Relaxed crystal structures

RuSn2 (I4/mcm), relaxed in r2SCAN:
{"group": "I4/mcm", "cell": {"a": 6.38, "c": 5.767}, "sites": [["Ru", "4a", 0, 0, 0.25], ["Sn", "8h", 0.1634, 0.6634, 0]]}
